Relaxed surfaces of LiIrZn3Pt3 (R-3m)

Miller indices refer to the conventional cell with roughly a = 8.5 Å, c = 5.2 Å. A slab's termination, or an adsorbate's site, needn't be the most stable one. Unless it was free, the lattice is the bulk crystal's, which may come from another functional.

A (10-11) slab (3 Ir, 3 Li, 9 Pt and 9 Zn atoms), relaxed in r2SCAN with the first 8 atoms held:
24
Lattice="5.1973 0 0 -1.7219 4.9037 0 0 0 24.9689" pbc="T T F"
Pt 0.893 1.259 11.42
Zn 3.491 1.259 11.42
Zn 0.032 3.711 11.42
Ir 2.63 3.711 11.42
Li 0.032 0.045 13.549
Pt 2.63 0.045 13.549
Pt -0.829 2.497 13.549
Zn 1.769 2.497 13.549
Zn 3.48 1.232 7.041
Zn 0.009 3.692 7.041
Pt 2.594 3.66 7.235
Ir 0.885 1.249 7.299
Pt 2.597 0.039 9.281
Pt -0.824 2.463 9.281
Li 1.773 2.502 9.331
Zn 3.47 4.896 9.31
Zn 3.528 1.269 15.641
Zn 0.029 3.749 15.641
Ir 0.923 1.302 15.72
Pt 2.632 3.713 15.705
Pt 2.636 0.076 17.698
Pt -0.801 2.512 17.698
Zn 0.048 0.068 17.889
Li 1.774 2.504 18.144

A (11-20) slab (3 Ir, 3 Li, 9 Pt and 9 Zn atoms), relaxed in r2SCAN with the first 8 atoms held:
24
Lattice="5.1973 0 0 1.7535 4.926 0 0 0 24.9208" pbc="T T F"
Zn 1.738 1.232 11.4
Pt 4.336 1.232 11.4
Pt 2.614 3.695 11.4
Zn 5.213 3.695 11.4
Li 0 0 13.52
Pt 2.599 0 13.52
Ir 0.877 2.463 13.52
Zn 3.475 2.463 13.52
Zn 1.729 1.215 7.09
Zn 5.222 3.711 7.09
Pt 4.309 1.266 7.256
Pt 2.642 3.66 7.256
Zn 0 0 9.294
Ir 2.599 0 9.272
Pt 0.877 2.463 9.282
Li 3.475 2.463 9.327
Zn 1.706 1.254 15.609
Zn 5.244 3.672 15.609
Pt 4.308 1.224 15.67
Pt 2.643 3.702 15.67
Ir 2.599 0 17.612
Pt 0.877 2.463 17.696
Zn 0 0 17.898
Li 3.475 2.463 18.085

A (01-12) slab (5 Ir, 5 Li, 15 Pt and 15 Zn atoms), relaxed in r2SCAN:
40
Lattice="5.1973 0 0 0 8.4806 0 0 0 26.6351" pbc="T T F"
Zn 3.607 2.176 7.201
Pt 1.017 2.191 7.432
Li 0.017 8.276 8.101
Zn 0.009 4.365 8.29
Pt 2.623 0.087 8.473
Ir 2.65 4.199 8.513
Zn 1.644 6.378 9.396
Pt 4.224 6.34 9.542
Pt 4.424 2.108 9.642
Zn 1.817 2.131 9.785
Pt 0.874 4.305 10.84
Ir 0.846 8.408 10.803
Li 3.488 4.231 10.898
Zn 3.473 8.463 10.868
Zn 0.064 2.108 12.043
Pt 2.666 2.103 12.15
Pt 2.549 6.367 12.066
Zn 5.147 6.35 12.075
Zn 1.754 4.246 13.318
Ir 4.352 4.225 13.318
Li 1.754 8.461 13.318
Pt 4.352 8.472 13.318
Pt 0.841 2.103 14.485
Zn 3.443 2.108 14.592
Pt 0.958 6.367 14.569
Zn 3.558 6.35 14.56
Li 0.019 4.231 15.737
Pt 2.633 4.305 15.795
Ir 2.661 8.408 15.832
Zn 0.034 8.463 15.768
Zn 1.691 2.131 16.85
Pt 4.281 2.108 16.993
Pt 4.48 6.34 17.093
Zn 1.863 6.378 17.239
Ir 0.857 4.199 18.122
Pt 0.884 0.087 18.162
Zn 3.498 4.365 18.345
Li 3.49 8.276 18.534
Pt 2.49 2.191 19.203
Zn 5.097 2.176 19.434

A (11-23) slab (7 Ir, 7 Li, 21 Pt and 21 Zn atoms), relaxed in r2SCAN with the first 24 atoms held:
56
Lattice="5.1973 0 0 1.7219 12.9572 0 0 0 24.7984" pbc="T T F"
Pt 0.877 3.695 10.384
Li 3.475 3.695 10.384
Zn 1.738 10.173 10.384
Pt 4.336 10.173 10.384
Pt 2.614 1.379 11.19
Zn 5.213 1.379 11.19
Zn 3.475 7.858 11.19
Ir 6.074 7.858 11.19
Pt 2.614 5.542 11.996
Zn 5.213 5.542 11.996
Li 3.475 12.021 11.996
Pt 6.074 12.021 11.996
Zn 1.754 3.227 12.802
Ir 4.352 3.227 12.802
Pt 2.614 9.705 12.802
Zn 5.213 9.705 12.802
Pt 0.893 0.911 13.608
Zn 3.491 0.911 13.608
Li 1.754 7.39 13.608
Pt 4.352 7.39 13.608
Pt 0.893 5.074 14.414
Zn 3.491 5.074 14.414
Zn 1.754 11.553 14.414
Ir 4.352 11.553 14.414
Li 0.182 0.12 6.963
Zn 3.614 6.482 7.168
Pt 1.035 6.38 7.335
Pt 4.482 12.87 7.434
Zn 5.224 4.114 7.833
Zn 3.548 10.574 7.852
Pt 6.2 10.722 8.011
Ir 2.663 4.218 8.069
Zn 1.704 1.923 8.623
Pt 4.318 1.937 8.7
Pt 2.588 8.371 8.684
Li 5.198 8.374 8.675
Ir 2.665 12.542 9.534
Pt 4.382 6.031 9.591
Zn 1.797 6.038 9.659
Zn 5.294 12.507 9.686
Li 5.142 2.757 15.114
Zn 3.404 9.211 15.133
Pt 2.547 2.728 15.174
Pt 6.007 9.219 15.227
Zn 1.826 0.358 16.144
Pt 4.411 0.44 16.083
Ir 2.689 6.863 16.092
Zn 5.321 6.831 16.189
Pt 2.585 11.015 16.746
Pt 4.343 4.517 16.772
Zn 1.764 4.66 16.94
Li 5.191 11.233 17.13
Ir 0.797 2.351 17.358
Pt 4.205 8.777 17.428
Zn 3.366 2.267 17.611
Zn 1.626 8.704 17.615
